Relaxed point defects in SnCa2Te3 (P-3m1)

Each is one defect in a periodic cell, named by the atoms that it adds and removes. Nearby atoms may have rearranged, and its site needn't be the most stable one. Unless it was free, the lattice is the bulk crystal's, which may come from another functional.

One interstitial H atom (Ca18HSn9Te27, charge +1), loosely relaxed in r2SCAN+rVV10:
55
Lattice="-13.4689 0 0 -6.7344 -11.6644 0 -6.7344 3.8881 11.0684" pbc="T T T"
Sn -11.219 -3.879 0.029
Sn -13.454 -7.825 0.074
Sn -15.728 -3.854 0.059
H -8.239 -9.771 1.754
Te -15.754 -9.079 1.844
Te -11.161 -9.073 1.845
Te -6.681 -9.038 1.756
Te -8.989 -5.17 1.827
Te -4.506 -5.202 1.836
Te -11.227 -1.301 1.836
Te -6.728 -1.286 1.84
Te -13.472 -5.187 1.85
Te -15.693 -1.264 1.852
Ca -13.464 -10.353 3.676
Ca -15.719 -6.481 3.697
Ca -11.224 -6.473 3.698
Ca -6.767 -6.432 3.723
Ca -17.952 -2.597 3.682
Ca -13.466 -2.602 3.702
Ca -8.977 -2.589 3.688
Ca -11.21 1.242 3.738
Ca -15.777 1.242 3.846
Te -22.444 -7.784 5.529
Te -17.985 -7.795 5.496
Te -13.467 -7.784 5.524
Te -15.722 -3.889 5.532
Te -11.212 -3.887 5.536
Te -6.734 -3.881 5.535
Te -13.47 -0.005 5.539
Te -8.969 -0.001 5.531
Te -4.527 -0.023 5.562
Ca -17.96 -5.218 7.349
Ca -13.47 -5.193 7.348
Ca -6.751 -1.302 7.334
Ca -15.728 -9.061 7.351
Ca -11.229 -9.073 7.368
Ca -22.439 -5.197 7.36
Ca -15.717 -1.314 7.375
Ca -11.215 -1.296 7.358
Ca -13.466 2.587 7.385
Te -20.199 -6.484 9.23
Te -15.709 -6.48 9.21
Te -11.218 -6.481 9.212
Te -22.416 -2.6 9.241
Te -18.014 -2.615 9.221
Te -13.439 -2.593 9.206
Te -15.726 1.277 9.218
Te -11.21 1.285 9.223
Te -6.753 1.271 9.213
Sn -15.792 -3.766 10.913
Sn -11.09 -3.819 10.912
Sn -20.148 3.781 10.95
Sn -17.939 -7.775 11.058
Sn -13.461 0.022 11.064
Sn -15.691 3.872 11.065

One interstitial H atom (Ca18HSn9Te27, atomic moments summing to 0.5 μB), loosely relaxed in r2SCAN+rVV10:
55
Lattice="-13.4689 0 0 -6.7344 -11.6644 0 -6.7344 3.8881 11.0684" pbc="T T T"
Sn -17.89 -7.764 0.033
Sn -13.471 -7.792 0.039
Sn -4.47 -0.003 0.009
H -8.704 -9.732 1.729
Te -15.696 -9.058 1.843
Te -11.284 -9.049 1.821
Te -6.645 -9.035 1.762
Te -17.942 -5.174 1.84
Te -13.46 -5.175 1.842
Te -8.975 -5.184 1.835
Te -15.701 -1.318 1.841
Te -11.221 -1.294 1.837
Te -6.723 -1.294 1.843
Ca -15.702 -6.469 3.699
Ca -11.219 -6.477 3.692
Ca -6.724 -6.473 3.682
Ca -17.948 -2.591 3.694
Ca -13.46 -2.591 3.697
Ca -8.972 -2.593 3.689
Ca -15.724 1.27 3.721
Ca -11.212 1.293 3.693
Ca -6.731 1.296 3.7
Te -22.432 -7.782 5.514
Te -17.957 -7.78 5.517
Te -13.461 -7.776 5.532
Te -20.196 -3.898 5.522
Te -15.706 -3.887 5.536
Te -11.215 -3.892 5.531
Te -17.959 -0.01 5.543
Te -13.454 -0.001 5.529
Te -8.975 -0.005 5.527
Ca -20.192 -9.075 7.367
Ca -11.212 -9.071 7.365
Ca -22.437 -5.191 7.368
Ca -17.953 -5.197 7.36
Ca -13.458 -5.189 7.372
Ca -15.696 -1.304 7.374
Ca -11.214 -1.308 7.372
Ca -6.733 -1.313 7.353
Ca -8.977 2.583 7.356
Te -24.678 -6.488 9.225
Te -20.189 -6.49 9.221
Te -15.707 -6.497 9.208
Te -22.42 -2.587 9.2
Te -17.947 -2.607 9.217
Te -13.453 -2.605 9.232
Te -20.193 1.281 9.205
Te -15.7 1.291 9.217
Te -11.214 1.289 9.218
Sn -15.742 -3.872 11.001
Sn -20.18 3.854 11.033
Sn -22.438 -0.003 11.064
Sn -17.947 -0.004 11.066
Sn -13.459 -0.003 11.06
Sn -15.695 3.883 11.056

One interstitial H atom (Ca48HSn24Te72, charge -1), relaxed in r2SCAN+rVV10:
145
Lattice="6.7344 11.6644 -11.0684 6.7344 11.6644 11.0684 13.4689 -7.7762 -11.0684" pbc="T T T"
Ca 17.994 5.181 -18.436
Te 15.731 3.885 -16.61
Te 17.922 7.775 -16.602
Te 22.244 7.895 -16.515
Ca 15.709 -1.288 -14.785
Ca 13.486 2.591 -14.77
Ca 17.979 2.595 -14.79
Ca 15.7 6.479 -14.772
Ca 20.154 6.464 -14.744
Ca 22.434 10.415 -14.742
Te 11.226 9.034 -12.957
Te 15.724 1.292 -12.929
Te 13.468 5.187 -12.924
Te 17.934 5.17 -12.92
Te 15.708 9.073 -12.926
Te 20.183 9.079 -12.905
Sn 15.692 -3.881 -11.115
Sn 11.229 3.879 -11.075
Sn 15.705 3.877 -11.062
Sn 17.953 7.779 -11.064
Sn 11.221 11.637 -11.108
Sn 20.194 11.66 -11.064
Sn 13.511 -0.036 -11.042
Sn 8.99 7.806 -11.042
Sn 13.465 7.812 -11.048
Sn 6.76 11.682 -11.034
Sn 15.683 11.678 -11.045
Te 13.534 -5.189 -9.175
Te 15.751 -1.358 -9.173
Te 11.203 -1.289 -9.23
Te 8.974 2.586 -9.22
Te 13.478 2.57 -9.199
Te 17.964 2.587 -9.214
Te 6.734 6.482 -9.213
Te 11.23 6.456 -9.212
Te 15.708 6.482 -9.201
Te 20.206 6.476 -9.216
Te 9.007 10.418 -9.177
Te 13.445 10.417 -9.182
Te 17.953 10.368 -9.206
Te 22.45 10.362 -9.217
Te 15.658 14.249 -9.182
Te 20.195 14.255 -9.205
Te 24.698 14.253 -9.215
Ca 8.972 -2.593 -7.375
Ca 13.417 -2.567 -7.384
Ca 6.734 1.293 -7.378
Ca 11.217 1.295 -7.374
Ca 15.733 1.258 -7.366
Ca 8.971 5.172 -7.376
Ca 13.477 5.165 -7.365
Ca 17.958 5.176 -7.376
Ca 11.224 9.019 -7.383
Ca 6.752 9.094 -7.372
Ca 15.693 9.094 -7.365
Ca 20.204 9.068 -7.375
Ca 17.928 12.961 -7.367
Ca 22.451 12.959 -7.378
Ca 20.221 16.845 -7.369
Ca 9.255 13.11 -7.24
Ca 13.196 13.113 -7.243
H 11.226 14.258 -6.447
Te 4.492 7.777 -5.55
Te 15.666 11.692 -5.553
Te 20.199 11.665 -5.55
Te 8.977 -0.001 -5.544
Te 13.448 0.026 -5.533
Te 6.73 3.88 -5.54
Te 11.218 3.887 -5.546
Te 15.722 3.867 -5.54
Te 8.962 7.744 -5.543
Te 13.489 7.744 -5.539
Te 17.953 7.775 -5.55
Te 6.781 11.684 -5.547
Te 17.996 15.544 -5.54
Te 11.228 11.421 -5.442
Te 13.678 15.666 -5.443
Ca 11.225 14.253 -4.041
Ca 6.736 -1.304 -3.712
Ca 11.219 -1.296 -3.704
Ca 4.487 2.593 -3.702
Ca 8.984 2.591 -3.713
Ca 13.46 2.601 -3.703
Ca 17.963 2.564 -3.721
Ca 6.73 6.477 -3.711
Ca 11.235 6.486 -3.717
Ca 15.721 6.463 -3.703
Ca 20.193 6.477 -3.717
Ca 8.946 10.326 -3.671
Ca 13.506 10.326 -3.668
Ca 17.93 10.383 -3.735
Ca 15.77 14.241 -3.667
Ca 17.957 18.126 -3.716
Ca 13.489 18.19 -3.67
Te 2.23 1.288 -1.89
Te 6.746 1.288 -1.888
Te 11.217 1.295 -1.858
Te 4.483 5.196 -1.888
Te 9.006 5.197 -1.89
Te 13.465 5.182 -1.858
Te 17.965 5.168 -1.864
Te 15.74 9.05 -1.852
Te 20.17 9.089 -1.899
Te 9.009 12.975 -1.907
Te 13.432 12.979 -1.908
Te 11.224 16.809 -1.906
Te 15.709 1.318 -1.849
Te 11.219 9.046 -1.831
Te 6.715 9.054 -1.845
Te 17.991 12.942 -1.848
Te 15.731 16.858 -1.828
Te 13.476 20.759 -1.845
Sn 6.754 3.899 -0.041
Sn 11.189 3.871 0.018
Sn 15.715 3.897 0.005
Sn 4.484 7.741 0.035
Sn 8.953 7.748 0.026
Sn 13.475 7.774 -0.009
Sn 18.004 7.753 0.021
Sn 6.765 11.674 -0.026
Sn 11.22 11.675 -0.038
Sn 15.682 11.68 -0.04
Sn 8.998 15.538 -0.036
Sn 13.456 15.544 -0.036
Sn 11.229 19.406 -0.025
Te 4.49 2.589 1.606
Te 13.469 10.371 1.848
Te 6.699 6.424 1.89
Te 11.246 6.487 1.854
Te 15.734 6.477 1.865
Te 8.975 10.363 1.855
Te 11.223 14.254 1.857
Ca 9.024 5.206 3.683
Ca 6.721 9.038 3.696
Ca 11.228 9.082 3.693
Ca 8.977 12.954 3.696
Ca 11.226 16.847 3.694
Ca 4.493 4.867 3.829
Te 4.495 7.718 5.523
Te 8.998 7.8 5.524
Te 13.465 7.774 5.525
Te 6.731 11.653 5.522
Te 11.229 11.67 5.53
Te 8.979 15.552 5.526
Ca 8.982 10.368 7.357
